Relaxed structures: I4/mmm Sr3Ti2O7(001) on I-4 Cu2ZnSnS4(100)

4 cells of Sr3Ti2O7(001) on 1 of Cu2ZnSnS4(100), with [1-10] along [010]; the film is strained by −2.1% and −2.3% in the plane and +1.7% along its normal. The learned potential PET-MAD placed the film on the substrate, for up to three pairs of terminations. DFT then relaxed up to 6 Å on each side of the interface, with the rest of the substrate held and the rest of the film rigid, and the same atoms of each slab alone.

The interface (18 Cu, 56 O, 36 S, 9 Sn, 24 Sr, 16 Ti and 9 Zn atoms), relaxed in r2SCAN+rVV10:
168
Lattice="5.3958 0 0 0 10.7689 0 0 0 60.48" pbc="T T F"
S 1.843 4.797 7.768
S 3.369 6.274 7.872
Sn 2.123 8.341 8.982
Zn 5.387 5.524 9.158
Cu 2.264 3.329 9.357
Cu 0.347 10.395 9.747
S 1.499 1.409 10.29
S 4.068 4.079 10.443
S 4.008 9.297 10.455
S 1.252 6.74 10.666
Sn 0.036 2.68 11.845
Cu 2.706 5.37 11.761
Zn 2.773 10.751 11.754
Cu 5.345 8.118 11.908
S 4.066 6.667 13.113
S 1.294 9.521 13.123
S 4.011 1.289 13.239
S 1.458 4.083 13.221
Cu 0 0 14.518
Cu 2.698 2.692 14.518
Zn 0 5.385 14.518
Sn 2.698 8.077 14.518
S 1.393 1.3 15.788
S 3.968 4.085 15.823
S 1.305 6.684 15.946
S 4.125 9.469 15.911
Zn 2.698 0 17.216
Sn 0 2.692 17.216
Cu 2.698 5.385 17.216
Cu 0 8.077 17.216
S 4.091 6.684 18.486
S 1.27 9.469 18.521
S 4.003 1.3 18.643
S 1.428 4.085 18.609
Cu 0 0 19.914
Cu 2.698 2.692 19.914
Zn 0 5.385 19.914
Sn 2.698 8.077 19.914
S 1.393 1.3 21.184
S 3.968 4.085 21.219
S 1.305 6.684 21.341
S 4.125 9.469 21.307
Zn 2.698 0 22.612
Sn 0 2.692 22.612
Cu 2.698 5.385 22.612
Cu 0 8.077 22.612
S 4.091 6.684 23.882
S 1.27 9.469 23.917
S 4.003 1.3 24.039
S 1.428 4.085 24.005
Cu 0 0 25.31
Cu 2.698 2.692 25.31
Zn 0 5.385 25.31
Sn 2.698 8.077 25.31
S 1.366 1.324 26.554
S 3.986 4.062 26.609
S 1.313 6.685 26.726
S 4.115 9.486 26.691
Cu 2.742 5.419 28.006
Cu 5.39 8.078 28.01
Zn 2.607 10.768 27.988
Sn 0.021 2.696 28.062
S 4.12 6.696 29.24
S 1.314 9.411 29.286
S 1.484 4.129 29.366
S 3.924 1.294 29.453
Cu 4.857 10.19 30.194
Cu 3.146 3.194 30.46
Zn 0.121 5.574 30.784
Sn 3.085 8.376 30.838
S 4.4 4.014 31.969
S 1.514 6.937 31.986
O 0.315 0.184 34.501
O 2.903 2.812 34.538
Sr 0.28 2.885 34.537
O 0.292 5.559 34.545
Sr 2.99 5.552 34.452
Sr 0.325 8.248 34.548
O 3.09 8.308 34.508
Sr 3.006 0.189 34.61
Ti 0.305 0.182 36.413
Ti 2.985 2.883 36.419
Ti 0.299 5.564 36.407
O 1.867 6.712 36.439
Ti 3.019 8.249 36.404
O 1.845 1.321 36.529
O 4.539 1.72 36.463
O 1.437 4.014 36.507
O 4.134 4.417 36.454
O 4.566 7.119 36.503
O 1.472 9.408 36.461
O 4.166 9.805 36.511
O 0.304 0.177 38.484
Sr 3.005 0.175 38.479
Sr 0.3 2.864 38.469
O 3.011 2.878 38.486
O 0.303 5.566 38.484
Sr 3.001 5.569 38.458
Sr 0.31 8.265 38.467
O 2.995 8.252 38.48
O 1.654 1.525 40.445
O 4.351 1.524 40.443
O 1.653 4.217 40.443
O 4.352 4.217 40.445
O 1.654 6.91 40.445
O 4.351 6.909 40.443
O 1.653 9.601 40.443
O 4.352 9.602 40.445
Ti 0.305 0.18 40.468
Ti 3.003 2.873 40.468
Ti 0.305 5.565 40.468
Ti 3.003 8.257 40.468
Sr 3.003 0.181 42.293
Sr 0.305 2.873 42.293
Sr 3.003 5.565 42.293
Sr 0.305 8.258 42.293
O 0.305 0.18 42.46
O 3.003 2.872 42.46
O 0.305 5.564 42.46
O 3.003 8.256 42.46
O 3.003 0.177 44.792
O 0.305 2.869 44.792
O 3.003 5.562 44.792
O 0.305 8.254 44.792
Sr 0.305 0.182 44.957
Sr 3.003 2.874 44.957
Sr 0.305 5.566 44.957
Sr 3.003 8.258 44.957
Ti 3.003 0.18 46.782
O 1.653 1.524 46.806
O 4.351 1.525 46.807
Ti 0.305 2.872 46.782
O 1.653 4.217 46.807
O 4.351 4.216 46.806
Ti 3.003 5.564 46.782
O 1.653 6.909 46.806
O 4.351 6.909 46.807
Ti 0.305 8.256 46.782
O 1.653 9.602 46.807
O 4.351 9.601 46.806
Sr 0.308 0.182 48.763
O 3.003 0.177 48.775
O 0.305 2.869 48.775
Sr 3.006 2.874 48.763
Sr 0.308 5.567 48.763
O 3.003 5.561 48.775
O 0.305 8.253 48.775
Sr 3.006 8.259 48.763
Ti 3.005 0.18 50.802
O 1.653 1.522 50.766
O 4.353 1.522 50.767
Ti 0.307 2.872 50.802
O 1.655 4.214 50.767
O 4.351 4.214 50.766
Ti 3.005 5.565 50.802
O 1.653 6.906 50.766
O 4.353 6.907 50.767
Ti 0.307 8.257 50.802
O 1.655 9.599 50.767
O 4.351 9.599 50.766
Sr 0.309 0.182 52.572
Sr 3.007 2.875 52.572
Sr 0.309 5.567 52.572
Sr 3.007 8.259 52.572
O 3.003 0.176 52.744
O 0.305 2.868 52.744
O 3.003 5.56 52.744
O 0.305 8.252 52.744

The strained slab of I4/mmm Sr3Ti2O7(001) alone (56 O, 24 Sr and 16 Ti atoms), relaxed in r2SCAN+rVV10:
96
Lattice="5.3958 0 0 0 10.7689 0 0 0 32" pbc="T T F"
O 0.329 0.183 6.872
O 3.026 2.876 6.872
O 0.329 5.568 6.872
O 3.025 8.26 6.872
Sr 3.026 0.187 7.005
Sr 0.327 2.878 7.005
Sr 3.026 5.57 7.004
Sr 0.327 8.263 7.004
Ti 0.328 0.186 8.82
Ti 3.025 2.878 8.82
Ti 0.328 5.571 8.82
Ti 3.025 8.263 8.819
O 1.865 1.342 8.855
O 4.562 1.716 8.854
O 1.49 4.034 8.855
O 4.189 4.408 8.854
O 1.865 6.726 8.856
O 4.562 7.101 8.854
O 1.49 9.418 8.855
O 4.189 9.792 8.854
O 0.328 0.184 10.84
O 3.026 2.876 10.84
O 0.328 5.569 10.841
O 3.026 8.26 10.841
Sr 3.026 0.184 10.868
Sr 0.327 2.877 10.867
Sr 3.026 5.569 10.867
Sr 0.327 8.261 10.867
Ti 0.328 0.185 12.847
O 1.677 1.53 12.823
O 4.373 1.529 12.822
Ti 3.026 2.877 12.847
O 1.676 4.221 12.822
O 4.375 4.222 12.823
Ti 0.328 5.569 12.847
O 1.677 6.914 12.823
O 4.373 6.913 12.822
Ti 3.026 8.261 12.847
O 1.676 9.606 12.822
O 4.375 9.606 12.823
Sr 3.026 0.185 14.671
Sr 0.328 2.878 14.671
Sr 3.026 5.57 14.671
Sr 0.328 8.262 14.671
O 0.328 0.184 14.838
O 3.026 2.876 14.838
O 0.328 5.569 14.838
O 3.026 8.261 14.838
O 3.026 0.182 17.17
O 0.328 2.874 17.17
O 3.026 5.566 17.17
O 0.328 8.258 17.17
Sr 0.328 0.186 17.335
Sr 3.026 2.878 17.335
Sr 0.328 5.57 17.335
Sr 3.026 8.263 17.335
Ti 3.026 0.184 19.16
O 1.676 1.529 19.184
O 4.374 1.53 19.185
Ti 0.328 2.876 19.16
O 1.676 4.222 19.185
O 4.374 4.221 19.184
Ti 3.026 5.569 19.16
O 1.676 6.913 19.184
O 4.374 6.914 19.185
Ti 0.328 8.261 19.16
O 1.676 9.606 19.185
O 4.374 9.605 19.184
Sr 0.331 0.187 21.141
Sr 3.029 2.879 21.141
Sr 0.331 5.571 21.141
Sr 3.029 8.263 21.141
O 3.026 0.181 21.153
O 0.328 2.873 21.153
O 3.026 5.566 21.153
O 0.328 8.258 21.153
O 1.676 1.526 23.144
O 4.376 1.527 23.146
O 1.678 4.219 23.146
O 4.374 4.219 23.144
O 1.676 6.911 23.144
O 4.376 6.911 23.146
O 1.678 9.603 23.146
O 4.374 9.603 23.144
Ti 3.028 0.185 23.18
Ti 0.33 2.877 23.18
Ti 3.028 5.569 23.18
Ti 0.33 8.261 23.18
Sr 0.332 0.187 24.95
Sr 3.03 2.879 24.95
Sr 0.332 5.571 24.95
Sr 3.03 8.264 24.95
O 3.026 0.18 25.122
O 0.328 2.872 25.122
O 3.026 5.564 25.122
O 0.328 8.257 25.122
